Relaxed point defects in Cd2Ge2AsP3 (C2)

Each is one defect in a periodic cell, named by the atoms that it adds and removes. Nearby atoms may have rearranged, and its site needn't be the most stable one. Unless it was free, the lattice is the bulk crystal's, which may come from another functional.

S in place of one P atom (As6Cd12Ge12P17S, charge -1), loosely relaxed in r2SCAN:
48
Lattice="3.4772 -8.6948 5.157 3.4772 8.6948 5.157 -5.4028 0 10.3418" pbc="T T T"
P 1.22 4.318 3.647
P 1.235 -1.608 3.727
Cd -0.61 -0.056 4.535
As 3.299 1.186 5.192
As 3.487 7.106 5.2
Cd 1.43 2.965 5.823
Cd 1.512 -3.025 5.928
P -0.417 1.401 6.654
Ge 4.39 -5.932 7.067
Ge 4.018 5.715 7.124
Ge 3.967 -0.067 7.17
S 2.613 -7.072 7.745
P 2.111 4.512 7.736
P 2.106 -1.339 7.771
Ge 0.247 -0.062 8.376
Ge 0.235 5.767 8.354
P -1.52 4.296 8.848
P -1.538 -1.479 8.871
P 4.644 1.415 8.897
Cd 2.622 -2.985 9.679
Cd -3.421 0.031 9.69
Cd 2.768 3.002 9.691
As 0.716 -4.753 10.172
As 0.914 1.203 10.328
As 0.726 7.181 10.27
Cd -1.135 -3.041 10.898
Cd -0.908 2.961 10.96
Cd 5.015 0.078 11.089
P 3.079 -1.479 11.792
P -2.745 1.351 11.772
P 2.964 4.306 11.874
Ge 1.288 5.852 12.242
Ge 1.269 -5.85 12.259
Ge 1.216 -0.126 12.347
P -0.58 -7.114 12.925
P -0.603 -1.462 12.864
P -0.591 4.614 12.891
Ge 3.504 2.463 13.326
Ge -2.448 -5.878 13.537
Ge -2.404 -0.16 13.533
Ge -2.464 5.816 13.546
P 1.522 1.39 14.062
Cd -0.298 2.964 14.832
Cd 0.024 -2.916 14.854
As -1.876 -4.604 15.541
Cd 2.209 0.087 16.117
P 0.353 -1.463 16.973
P 0.358 4.254 16.951

S in place of one P atom (As12Cd24Ge24P35S, charge +1), relaxed in r2SCAN:
96
Lattice="0.7758 8.6948 10.3279 -0.7758 8.6948 -10.3279 -12.3572 5.7965 0.0278" pbc="T T T"
S -2.125 10.358 -7.742
P -8.303 13.168 -7.727
Ge -4.099 11.563 -7.09
Ge -10.179 14.412 -7.094
P -5.797 10.055 -6.616
P -11.974 12.98 -6.626
Cd -1.516 8.623 -5.772
Cd -7.716 11.587 -5.806
As -3.508 7.029 -5.162
As -9.656 9.931 -5.151
As -3.459 12.837 -5.148
As -9.648 15.731 -5.135
Cd -5.437 8.683 -4.455
Cd -11.599 11.587 -4.479
Cd -5.43 14.495 -4.48
Cd -11.585 17.382 -4.453
P -1.159 4.284 -3.696
P -7.352 7.174 -3.681
P -1.163 10.091 -3.702
P -7.334 12.974 -3.675
Ge -2.938 5.721 -3.189
Ge -9.12 8.624 -3.177
Ge -2.951 11.51 -3.175
Ge -9.117 14.407 -3.171
P -4.828 4.489 -2.578
P -11.003 7.382 -2.566
P -4.832 10.275 -2.559
P -11.007 13.17 -2.564
P -4.824 16.068 -2.56
P -11.004 18.975 -2.547
Ge -0.529 2.82 -1.982
Ge -6.717 5.72 -1.958
Ge -0.532 8.617 -1.977
Ge -0.537 14.414 -1.972
Ge -6.718 17.304 -1.96
Ge -6.715 11.521 -1.947
P -2.316 7.186 -1.47
P -8.496 10.082 -1.451
P -2.316 12.98 -1.463
P -8.495 15.87 -1.451
Cd -4.253 2.888 -0.678
Cd -10.399 5.783 -0.676
Cd -4.232 8.687 -0.648
Cd -10.406 11.594 -0.644
Cd -4.237 14.479 -0.649
Cd -10.409 17.377 -0.645
As -0.02 4.143 -0.006
As -6.179 7.03 0.015
As -0.004 9.937 -0.01
As -6.18 12.83 0.023
As -6.188 18.628 0.005
As -12.329 21.519 0.03
Cd -1.962 17.319 0.614
Cd -1.952 5.82 0.679
Cd -8.117 8.694 0.682
Cd -1.953 11.581 0.672
Cd -8.126 14.482 0.687
Cd -8.132 20.281 0.684
P -3.863 4.28 1.462
P -10.034 7.153 1.484
P -3.863 10.076 1.486
P -10.044 12.975 1.491
P -3.86 15.877 1.494
P -10.039 18.769 1.492
Ge -5.649 5.723 1.99
Ge -11.737 8.657 1.96
Ge -5.646 11.508 1.984
Ge -11.82 14.419 1.987
Ge -5.656 17.308 1.964
Ge -11.824 20.192 1.994
P -1.349 7.393 2.587
P -7.531 10.271 2.602
P -1.352 13.166 2.587
P -7.528 16.069 2.602
Ge -3.236 8.624 3.212
Ge -9.41 11.52 3.212
Ge -3.24 14.395 3.203
Ge -9.415 17.308 3.211
P -5.011 7.18 3.71
P -11.196 10.077 3.734
P -5.024 12.972 3.707
P -11.195 15.876 3.714
Cd -0.75 5.816 4.492
Cd -6.927 8.688 4.513
Cd -0.753 11.578 4.499
Cd -6.939 14.476 4.511
As -2.7 9.937 5.185
As -8.887 12.826 5.186
Cd -4.652 11.586 5.845
Cd -10.829 14.487 5.85
P -0.385 7.183 6.64
P -6.563 10.074 6.65
Ge -2.169 8.613 7.149
Ge -8.343 11.509 7.15
P -1.538 10.094 8.872
P -7.71 12.97 8.872

S in place of one P atom (As12Cd24Ge24P35S, atomic moments summing to 0.6 μB), loosely relaxed in r2SCAN:
96
Lattice="0.7758 8.6948 10.3279 -0.7758 8.6948 -10.3279 -12.3572 5.7965 0.0278" pbc="T T T"
S -2.274 10.377 -7.713
P -8.288 13.15 -7.72
Ge -10.146 14.415 -7.136
Ge -4.222 11.454 -7.048
P -5.978 10.024 -6.558
P -11.98 13.021 -6.645
Cd -1.552 8.685 -5.833
Cd -7.827 11.595 -5.761
As -3.496 12.815 -5.168
As -9.659 15.735 -5.155
As -3.489 7.037 -5.146
As -9.735 9.912 -5.129
Cd -11.648 11.623 -4.492
Cd -5.41 14.494 -4.481
Cd -11.597 17.408 -4.487
Cd -5.439 8.67 -4.445
P -1.171 4.279 -3.693
P -7.354 7.17 -3.658
P -1.169 10.098 -3.711
P -7.332 12.99 -3.672
Ge -2.943 5.717 -3.177
Ge -9.139 8.609 -3.169
Ge -2.955 11.525 -3.187
Ge -9.122 14.42 -3.187
P -4.826 4.471 -2.573
P -11.015 7.36 -2.559
P -4.823 10.274 -2.555
P -11.003 13.181 -2.572
P -4.824 16.075 -2.563
P -11.008 18.98 -2.555
Ge -0.519 2.83 -1.961
Ge -0.533 8.618 -1.991
Ge -6.709 11.523 -1.955
Ge -0.536 14.428 -1.972
Ge -6.715 17.307 -1.952
Ge -6.709 5.707 -1.947
P -8.496 10.093 -1.465
P -2.31 12.984 -1.462
P -8.502 15.878 -1.46
P -2.281 7.154 -1.448
Cd -4.241 2.889 -0.653
Cd -10.387 5.775 -0.657
Cd -4.177 8.686 -0.656
Cd -10.429 11.585 -0.657
Cd -4.234 14.486 -0.653
Cd -10.419 17.384 -0.647
As -6.111 7.016 0.003
As -0.007 9.93 -0.014
As -6.176 12.836 0.018
As -0.006 15.752 0.006
As -6.185 18.619 0.021
As -12.321 9.899 0.05
Cd -1.93 5.722 0.705
Cd -7.983 8.745 0.654
Cd -1.942 11.588 0.673
Cd -8.145 14.47 0.666
Cd -1.992 17.362 0.675
Cd -8.126 20.272 0.695
P -9.824 7.155 1.421
P -3.89 4.24 1.516
P -3.851 10.076 1.49
P -10.052 12.969 1.484
P -3.89 15.873 1.502
P -10.054 18.773 1.497
Ge -5.639 5.707 1.988
Ge -11.649 8.52 1.96
Ge -5.624 11.525 1.986
Ge -11.834 14.4 1.979
Ge -5.701 17.287 1.991
Ge -11.832 20.217 1.991
P -1.354 7.362 2.582
P -7.503 10.3 2.612
P -1.351 13.178 2.589
P -7.572 16.043 2.595
Ge -3.231 8.607 3.209
Ge -9.395 11.539 3.223
Ge -3.235 14.414 3.213
Ge -9.444 17.299 3.215
P -5.014 7.177 3.706
P -11.135 10.061 3.671
P -5.009 12.982 3.714
P -11.219 15.861 3.708
Cd -0.733 5.728 4.451
Cd -6.934 8.686 4.507
Cd -0.765 11.581 4.5
Cd -6.927 14.49 4.519
As -2.703 9.925 5.18
As -8.871 12.85 5.199
Cd -4.647 11.577 5.845
Cd -10.846 14.474 5.852
P -0.404 7.153 6.611
P -6.564 10.07 6.652
Ge -2.161 8.612 7.149
Ge -8.34 11.512 7.152
P -1.529 10.088 8.875
P -7.704 12.957 8.88

S in place of one P atom (As6Cd12Ge12P17S, charge +1), relaxed in HSE06:
48
Lattice="3.4772 -8.6948 5.157 3.4772 8.6948 5.157 -5.4028 0 10.3418" pbc="T T T"
P 1.167 -1.507 3.677
P 1.167 4.282 3.709
Cd -0.746 -0.065 4.541
As 3.459 -4.556 5.151
Cd 1.532 -2.882 5.832
Cd 1.558 2.88 5.839
P -0.389 1.393 6.62
Ge 4.093 -5.828 7.095
Ge 4.021 -0.085 7.139
Ge 4.018 5.701 7.129
S 2.129 -7.009 7.742
P 2.128 -1.301 7.741
P 2.128 4.486 7.742
Ge 0.234 -0.084 8.341
Ge 0.16 -5.825 8.389
Ge 0.238 5.703 8.354
P -1.528 -1.525 8.849
P 4.646 1.392 8.861
P -1.542 4.28 8.85
Cd -3.447 -0.018 9.649
Cd 2.699 2.878 9.644
Cd 2.724 -2.883 9.65
As 0.794 -4.555 10.335
As 0.75 1.232 10.314
As 0.752 7.017 10.322
Cd 5.005 -0.065 10.941
Cd -1.168 -2.899 10.997
Cd -1.18 2.897 10.995
P 3.091 -1.508 11.804
P -3.097 1.358 11.81
P 3.09 4.281 11.773
Ge 1.308 -5.885 12.296
Ge 1.3 -0.081 12.274
Ge 1.306 5.71 12.293
P -0.573 -7.109 12.913
P -0.573 -1.311 12.914
P -0.574 4.477 12.913
Ge -2.455 -5.884 13.529
Ge -2.446 -0.08 13.549
Ge -2.453 5.713 13.532
P 1.952 1.358 14.014
Cd 0.022 -2.902 14.829
Cd 0.034 2.897 14.83
As -1.9 1.234 15.512
As -1.899 7.016 15.505
Cd 2.303 -0.017 16.177
P 0.383 -1.524 16.974
P 0.397 4.28 16.974

S in place of one P atom (As6Cd12Ge12P17S, atomic moments summing to 0.6 μB), loosely relaxed in HSE06:
48
Lattice="3.4772 -8.6948 5.157 3.4772 8.6948 5.157 -5.4028 0 10.3418" pbc="T T T"
P 1.232 4.293 3.649
P 1.176 -1.493 3.692
Cd -0.76 -0.007 4.477
As 3.429 1.214 5.17
Cd 1.572 -2.937 5.835
Cd 1.528 2.936 5.809
P -0.384 1.404 6.605
Ge 4.191 -5.966 7.114
Ge 4.022 -0.073 7.136
Ge 4.029 5.735 7.131
P 2.141 -1.311 7.734
P 2.143 4.505 7.737
S 1.97 -6.993 7.764
Ge 0.263 -0.07 8.328
Ge 0.247 5.717 8.346
Ge 0.031 -5.918 8.408
P -1.502 -1.502 8.844
P -1.513 4.277 8.85
P 4.674 1.397 8.858
Cd 2.732 -2.952 9.611
Cd 2.763 2.918 9.645
Cd -3.39 0.021 9.668
As 0.76 -4.588 10.308
As 0.849 1.219 10.298
As 0.762 7.049 10.306
Cd -1.165 -2.917 10.98
Cd 4.98 -0.027 10.989
Cd -1.012 2.947 10.99
P 3.075 -1.534 11.778
P -2.86 1.367 11.772
P 3.072 4.275 11.812
Ge 1.309 -5.879 12.288
Ge 1.284 -0.11 12.275
Ge 1.329 5.75 12.282
P -0.564 -7.107 12.91
P -0.559 -1.367 12.915
P -0.561 4.556 12.921
Ge -2.433 -5.863 13.536
Ge -2.408 -0.099 13.519
Ge -2.44 5.783 13.558
P 1.762 1.348 14.039
Cd 0.036 -2.93 14.847
Cd -0.105 2.928 14.837
As -1.88 -4.602 15.528
As -1.878 7.094 15.532
Cd 2.293 0.004 16.159
P 0.389 -1.5 16.97
P 0.385 4.285 16.968

S in place of one P atom (As6Cd12Ge12P17S, charge -1), relaxed in HSE06:
48
Lattice="3.4772 -8.6948 5.157 3.4772 8.6948 5.157 -5.4028 0 10.3418" pbc="T T T"
P 1.211 4.314 3.649
P 1.248 -1.614 3.727
Cd -0.605 -0.072 4.548
As 3.303 1.179 5.198
As 3.483 7.09 5.197
Cd 1.441 2.957 5.826
Cd 1.512 -3.029 5.933
P -0.421 1.403 6.655
Ge 4.391 -5.934 7.067
Ge 4.018 5.715 7.129
Ge 3.97 -0.068 7.175
S 2.657 -7.108 7.746
P 2.107 4.521 7.738
P 2.107 -1.333 7.773
Ge 0.229 5.772 8.348
Ge 0.244 -0.062 8.371
P -1.517 4.298 8.847
P -1.537 -1.477 8.868
P 4.64 1.419 8.897
Cd 2.612 -2.989 9.682
Cd -3.428 0.03 9.691
Cd 2.753 3 9.698
As 0.704 -4.76 10.165
As 0.908 1.189 10.331
As 0.717 7.182 10.265
Cd -1.132 -3.037 10.903
Cd -0.905 2.962 10.962
Cd 5.025 0.079 11.086
P 3.079 -1.468 11.791
P -2.745 1.353 11.774
P 2.95 4.32 11.879
Ge 1.281 5.865 12.235
Ge 1.27 -5.841 12.254
Ge 1.222 -0.119 12.354
P -0.579 -7.104 12.919
P -0.603 -1.447 12.866
P -0.587 4.621 12.892
Ge 3.519 2.467 13.303
Ge -2.452 -5.878 13.535
Ge -2.406 -0.155 13.537
Ge -2.467 5.806 13.544
P 1.535 1.409 14.055
Cd -0.296 2.964 14.833
Cd 0.017 -2.921 14.853
As -1.885 -4.615 15.544
Cd 2.206 0.093 16.109
P 0.351 -1.468 16.977
P 0.357 4.258 16.954

B in place of one Ge atom (As6BCd12Ge11P18, charge -1), loosely relaxed in r2SCAN:
48
Lattice="3.4772 -8.6948 5.157 3.4772 8.6948 5.157 -5.4028 0 10.3418" pbc="T T T"
P 1.189 -1.537 3.706
Cd -0.726 0.048 4.431
As 3.433 6.959 5.126
As 3.577 -4.728 5.415
Cd 1.5 2.924 5.724
Cd 1.647 -2.959 5.829
P -0.393 1.39 6.632
Ge 4.012 -0.073 7.137
Ge 4.008 5.698 7.129
B 4.02 -5.919 7.156
P 2.392 -6.965 7.679
P 2.104 4.454 7.71
P 2.127 -1.314 7.754
Ge 0.382 -5.873 8.31
Ge 0.24 5.721 8.344
Ge 0.228 -0.081 8.359
P 4.545 -4.608 8.611
P -1.575 -1.496 8.868
P 4.64 1.385 8.877
Cd 2.792 -2.976 9.614
Cd -3.52 0.029 9.738
Cd 2.684 2.886 9.659
As 0.775 -4.55 10.326
As 0.704 1.252 10.339
As 0.807 7.049 10.308
Cd -1.175 -2.884 11.013
Cd -1.305 2.873 11.009
Cd 5.084 0.05 11.055
P 3.12 -1.505 11.758
P 3.124 4.303 11.782
P -3.062 -4.427 11.883
P -3.349 1.542 11.853
Ge 1.304 -5.871 12.301
Ge 1.316 -0.086 12.286
Ge 1.31 5.712 12.29
P -0.582 -7.11 12.922
P -0.614 -1.266 12.927
P -0.567 4.446 12.908
Ge -2.526 0.01 13.493
Ge -2.531 5.601 13.493
Ge -2.431 -5.866 13.657
P 1.908 -4.378 14.014
P 2.046 1.384 13.985
Cd -0.09 -2.928 14.851
Cd 0.104 2.885 14.85
As -1.907 1.265 15.504
Cd 2.321 -0.009 16.157
P 0.388 -1.518 16.973

B in place of one Ge atom (As12BCd24Ge23P36, charge +1), relaxed in r2SCAN:
96
Lattice="0.7758 8.6948 10.3279 -0.7758 8.6948 -10.3279 -12.3572 5.7965 0.0278" pbc="T T T"
P -1.839 10.798 -8.31
P -8.303 13.22 -7.73
Ge -3.89 11.621 -7.216
Ge -10.169 14.503 -7.115
P -5.653 10.117 -6.686
P -11.904 12.977 -6.646
Cd -7.618 11.6 -5.865
Cd -1.42 8.447 -5.608
As -9.581 9.949 -5.161
As -3.436 12.849 -5.171
As -3.523 7 -5.115
As -9.623 15.746 -5.116
Cd -5.438 8.736 -4.508
Cd -11.56 11.544 -4.496
Cd -5.417 14.472 -4.494
Cd -11.568 17.412 -4.504
P -7.336 7.196 -3.684
P -1.138 10.106 -3.699
P -7.322 12.95 -3.678
P -1.107 4.263 -3.584
Ge -9.127 8.621 -3.173
Ge -2.947 11.52 -3.196
Ge -9.078 14.414 -3.174
Ge -2.917 5.692 -3.144
P -4.82 4.477 -2.557
P -4.818 10.264 -2.562
P -11.002 13.189 -2.608
P -4.811 16.043 -2.571
P -10.981 18.958 -2.564
P -10.992 7.363 -2.531
Ge -6.702 5.734 -1.953
Ge -0.505 8.635 -1.96
Ge -0.503 14.402 -1.976
Ge -0.531 2.743 -1.866
Ge -6.698 11.517 -1.934
Ge -6.682 17.302 -1.946
P -2.288 12.969 -1.465
P -2.266 7.18 -1.45
P -8.506 10.068 -1.426
P -8.46 15.86 -1.434
Cd -4.226 2.875 -0.664
Cd -10.234 11.78 -0.661
Cd -4.203 8.681 -0.647
Cd -4.193 14.491 -0.639
Cd -10.369 17.387 -0.649
Cd -10.376 5.871 -0.54
As -6.184 7.07 0.004
As -6.145 12.836 0.03
As -12.321 15.745 0.036
As -6.168 18.628 0.022
As -12.286 21.5 0.023
As -0.247 3.693 0.481
Cd -1.904 5.857 0.71
Cd -8.146 8.672 0.722
Cd -1.915 11.594 0.692
Cd -8.095 14.476 0.718
Cd -1.84 17.356 0.692
Cd -8.099 20.31 0.685
P -3.862 4.356 1.428
P -3.822 10.073 1.486
P -10.03 12.955 1.55
P -3.776 15.889 1.499
P -9.994 18.772 1.497
P -10.142 7.333 1.591
Ge -5.649 5.765 1.975
Ge -5.605 11.507 1.986
Ge -11.802 14.426 2.01
Ge -5.585 17.314 1.972
Ge -11.794 20.182 1.99
B -11.53 8.578 2.195
P -1.301 7.389 2.638
P -7.477 10.259 2.599
P -1.3 13.15 2.634
P -7.47 16.073 2.614
Ge -3.202 8.626 3.222
Ge -9.403 11.412 3.224
Ge -3.195 14.392 3.212
Ge -9.363 17.31 3.213
P -11.175 9.912 3.584
P -4.989 7.194 3.712
P -4.99 12.977 3.706
P -11.141 15.88 3.729
Cd -0.644 5.706 4.468
Cd -6.898 8.703 4.538
Cd -6.935 14.456 4.523
Cd -0.696 11.575 4.575
As -2.673 9.936 5.194
As -8.884 12.79 5.167
Cd -4.625 11.588 5.851
Cd -10.804 14.471 5.869
P -0.356 7.142 6.614
P -6.542 10.088 6.679
Ge -2.149 8.567 7.123
Ge -8.331 11.526 7.167
P -1.553 10.014 8.869
P -7.72 13.015 8.887

In in place of one Ge atom (As6Cd12Ge11InP18, charge +1), loosely relaxed in r2SCAN:
48
Lattice="3.4772 -8.6948 5.157 3.4772 8.6948 5.157 -5.4028 0 10.3418" pbc="T T T"
In 0.987 2.744 2.333
P 1.213 -1.488 3.635
P 1.24 4.498 3.978
Cd -0.689 -0.156 4.589
As 2.963 -4.985 5.467
Cd 1.404 -2.863 5.774
Cd 1.601 2.906 5.945
P -0.394 1.408 6.593
P 2.056 -6.619 7.056
Ge 3.96 -0.143 7.061
Ge 4.012 5.718 7.12
P 2.086 -1.359 7.688
P 2.152 4.512 7.829
Ge 0.171 -5.762 8.22
Ge 0.242 -0.091 8.319
Ge 0.22 5.7 8.385
P 4.569 1.261 8.786
P -1.522 -1.499 8.872
P -1.524 4.182 8.872
Cd 2.641 -2.84 9.67
Cd -3.361 0.06 9.665
Cd 2.768 2.859 9.654
As 0.757 -4.574 10.263
As 0.873 1.158 10.306
As 0.666 7.107 10.312
Cd 4.987 -0.094 10.948
Cd -1.186 -2.942 10.99
Cd -0.939 2.899 11.031
P 2.927 4.382 11.723
P 3.101 -1.535 11.826
P -2.731 1.257 11.796
Ge 1.263 -5.893 12.244
Ge 1.325 -0.129 12.313
Ge 1.225 5.818 12.299
P -0.611 -7.102 12.94
P -0.6 4.545 12.949
P -0.485 -1.479 12.973
Ge -2.575 -5.964 13.546
Ge -2.303 -0.172 13.527
Ge -2.414 5.811 13.651
P 1.94 1.424 13.956
Cd 0.014 2.912 14.825
Cd 0.164 -2.956 14.937
As -1.914 1.211 15.471
As -1.808 7.14 15.558
Cd 2.208 0.081 16.143
P 0.374 -1.551 16.997
P 0.364 4.257 17.003

In in place of one Ge atom (As6Cd12Ge11InP18, atomic moments summing to 0.6 μB), loosely relaxed in r2SCAN:
48
Lattice="3.4772 -8.6948 5.157 3.4772 8.6948 5.157 -5.4028 0 10.3418" pbc="T T T"
P -0.253 1.268 2.292
P 1.179 -1.689 3.766
P 1.252 4.522 3.954
Cd -0.635 -0.007 4.465
As 3.42 1.175 5.154
Cd 1.5 2.844 5.867
Cd 1.438 -2.962 5.964
P -0.444 1.372 6.631
In 4.096 -5.194 7.017
Ge 4.023 5.691 7.115
Ge 3.998 -0.066 7.159
P 2.117 4.49 7.732
P 2.102 -1.294 7.785
Ge 0.242 -6.064 8.328
Ge 0.199 -0.072 8.364
Ge 0.26 5.752 8.37
P -1.529 -1.576 8.855
P 4.598 1.418 8.88
P -1.509 4.274 8.862
Cd -3.351 0.016 9.642
Cd 2.622 2.911 9.658
Cd 2.687 -2.793 9.771
As 0.805 -4.617 10.245
As 0.613 1.297 10.344
As 0.809 7.089 10.316
Cd -1.174 -2.984 10.976
Cd 5.113 0.056 11.017
Cd -1.481 2.811 11.062
P 3.13 -1.39 11.847
P 3.042 4.199 11.824
P -3.436 1.099 11.966
Ge 1.283 -5.839 12.272
Ge 1.26 -0.03 12.293
Ge 1.281 5.689 12.264
P -0.675 4.502 12.841
P -0.576 -7.102 12.924
P -0.56 -1.355 12.852
Ge -2.497 -5.87 13.477
Ge -2.475 -0.262 13.601
Ge -2.41 5.837 13.638
P 1.811 1.376 14.061
Cd -0.133 2.906 14.737
Cd 0.183 -2.78 14.786
As -1.958 -4.248 15.154
As -1.807 7.109 15.536
Cd 2.283 0.003 16.168
P 0.346 4.22 16.858
P 0.376 -1.496 17.015

In in place of one Ge atom (As12Cd24Ge23InP36, charge -1), relaxed in r2SCAN:
96
Lattice="0.7758 8.6948 10.3279 -0.7758 8.6948 -10.3279 -12.3572 5.7965 0.0278" pbc="T T T"
P -2.26 10.182 -7.712
P -8.255 13.125 -7.695
Ge -4.061 11.452 -7.108
Ge -10.138 14.377 -7.147
P -5.862 10.058 -6.601
P -11.957 12.989 -6.614
Cd -1.543 8.681 -5.821
Cd -7.741 11.56 -5.768
As -3.481 7.022 -5.159
As -3.476 12.823 -5.182
As -9.66 15.717 -5.17
As -9.689 9.918 -5.116
Cd -5.408 8.691 -4.476
Cd -11.624 11.607 -4.474
Cd -5.413 14.475 -4.494
Cd -11.565 17.418 -4.443
P -1.186 4.275 -3.764
P -7.321 7.198 -3.655
P -1.135 10.096 -3.704
P -7.339 12.982 -3.668
Ge -2.95 5.704 -3.206
Ge -9.127 8.608 -3.152
Ge -2.929 11.527 -3.21
Ge -9.119 14.431 -3.194
P -4.825 4.463 -2.566
P -4.818 10.296 -2.576
P -10.991 13.194 -2.569
P -4.827 16.079 -2.584
P -11.014 7.376 -2.544
P -10.979 18.995 -2.514
Ge -0.542 2.864 -2.013
Ge -0.531 8.623 -1.987
Ge -6.718 11.513 -1.952
Ge -0.529 14.43 -1.962
Ge -6.715 17.31 -1.954
Ge -6.697 5.719 -1.946
P -2.33 7.204 -1.509
P -2.309 12.982 -1.478
P -8.496 15.877 -1.454
P -8.488 10.076 -1.434
Cd -4.22 8.711 -0.669
Cd -10.417 11.589 -0.664
Cd -4.245 14.467 -0.685
Cd -4.219 2.892 -0.638
Cd -10.385 5.771 -0.648
Cd -10.41 17.377 -0.622
As -0.036 4.208 -0.121
As -6.123 7.017 0.019
As -0.006 9.925 -0.001
As -6.187 12.829 0.015
As -0.014 15.752 0.002
As -6.175 18.623 0.015
Cd -1.961 5.796 0.628
Cd -8.072 8.67 0.704
Cd -1.95 11.589 0.657
Cd -8.148 14.474 0.683
Cd -2.002 17.368 0.662
Cd -8.114 20.276 0.702
P -3.843 4.262 1.504
P -9.911 7.088 1.458
P -3.869 10.089 1.479
P -10.047 12.962 1.501
P -3.912 15.843 1.463
P -10.041 18.775 1.507
Ge -5.623 5.688 1.986
In -11.824 8.612 2
Ge -5.65 11.522 1.993
Ge -11.829 14.397 1.993
Ge -5.667 17.3 1.986
Ge -11.819 20.23 1.993
P -1.368 7.369 2.57
P -7.536 10.302 2.611
P -1.353 13.19 2.554
P -7.551 16.065 2.599
Ge -3.249 8.609 3.189
Ge -3.238 14.418 3.19
Ge -9.431 17.309 3.23
Ge -9.405 11.563 3.279
P -5.028 7.176 3.7
P -5.006 12.981 3.712
P -11.213 15.867 3.717
P -11.148 10.183 3.838
Cd -0.784 11.581 4.449
Cd -0.755 5.813 4.508
Cd -6.952 8.681 4.499
Cd -6.894 14.518 4.526
As -2.71 9.921 5.157
As -8.827 12.888 5.219
Cd -4.648 11.578 5.843
Cd -10.826 14.489 5.868
P -0.395 7.193 6.643
P -6.563 10.066 6.643
Ge -2.165 8.634 7.145
Ge -8.323 11.525 7.16
P -1.532 10.099 8.851
P -7.691 12.967 8.886

Ga in place of one Ge atom (As6Cd12GaGe11P18, charge +1), relaxed in r2SCAN:
48
Lattice="3.4772 -8.6948 5.157 3.4772 8.6948 5.157 -5.4028 0 10.3418" pbc="T T T"
Ga 0.926 2.776 2.266
P 1.217 -1.503 3.65
P 1.225 4.382 3.839
Cd -0.686 -0.176 4.607
As 3.042 -4.996 5.515
Cd 1.464 -2.867 5.797
Cd 1.585 2.899 5.887
P -0.397 1.406 6.594
P 2.157 -6.615 7.11
Ge 3.969 -0.134 7.091
Ge 4.011 5.705 7.126
P 2.096 -1.35 7.72
P 2.133 4.494 7.792
Ge 0.221 -5.769 8.229
Ge 0.236 -0.087 8.328
Ge 0.218 5.702 8.373
P 4.573 1.281 8.821
P -1.536 -1.495 8.872
P -1.55 4.208 8.864
Cd 2.735 2.868 9.65
Cd 2.695 -2.885 9.664
Cd -3.388 0.054 9.702
As 0.762 -4.565 10.275
As 0.818 1.196 10.308
As 0.672 7.083 10.317
Cd -1.191 -2.934 10.991
Cd 5.022 -0.074 10.976
Cd -1.046 2.89 11.029
P 2.975 4.377 11.726
P 3.111 -1.529 11.807
P -2.902 1.341 11.841
Ge 1.26 -5.894 12.249
Ge 1.334 -0.106 12.286
Ge 1.243 5.792 12.302
P -0.605 -7.118 12.946
P -0.52 -1.401 12.933
P -0.578 4.505 12.945
Ge -2.351 -0.112 13.534
Ge -2.549 -5.967 13.577
Ge -2.417 5.751 13.615
P 1.98 1.417 13.95
Cd 0.054 2.9 14.842
Cd 0.161 -2.871 14.883
As -1.897 1.223 15.495
As -1.833 7.086 15.536
Cd 2.221 0.07 16.144
P 0.374 -1.55 17.001
P 0.378 4.252 17.03

Ga in place of one Ge atom (As6Cd12GaGe11P18, atomic moments summing to 0.6 μB), loosely relaxed in r2SCAN:
48
Lattice="3.4772 -8.6948 5.157 3.4772 8.6948 5.157 -5.4028 0 10.3418" pbc="T T T"
P -0.286 1.302 2.32
P 1.209 -1.694 3.769
P 1.212 4.446 3.792
Cd -0.604 -0.028 4.491
As 3.421 1.201 5.162
Cd 1.486 2.891 5.809
Cd 1.509 -2.982 5.963
P -0.432 1.39 6.631
Ga 4.107 -5.37 7.068
Ge 4.023 5.693 7.118
Ge 3.999 -0.052 7.162
P 2.108 4.49 7.713
P 2.105 -1.285 7.785
Ge 0.238 -6.04 8.306
Ge 0.201 -0.064 8.361
Ge 0.256 5.76 8.359
P -1.543 -1.558 8.847
P -1.533 4.307 8.848
P 4.597 1.434 8.887
Cd 2.704 -2.831 9.734
Cd -3.396 0.006 9.656
Cd 2.611 2.918 9.653
As 0.797 -4.616 10.242
As 0.61 1.293 10.345
As 0.806 7.094 10.309
Cd -1.17 -2.965 10.965
Cd 5.102 0.075 11.021
Cd -1.449 2.851 11.032
P 3.128 -1.405 11.817
P 3.052 4.226 11.807
P -3.457 1.153 11.96
Ge 1.282 -5.838 12.274
Ge 1.258 -0.044 12.286
Ge 1.278 5.697 12.259
P -0.58 -7.092 12.935
P -0.582 -1.344 12.857
P -0.659 4.489 12.861
Ge -2.479 -5.851 13.541
Ge -2.484 -0.218 13.597
Ge -2.437 5.811 13.586
P 1.826 1.375 14.041
Cd 0.108 -2.788 14.798
Cd -0.098 2.911 14.783
As -1.876 -4.381 15.363
As -1.859 7.075 15.519
Cd 2.296 0.027 16.165
P 0.375 4.236 16.914
P 0.385 -1.468 16.995
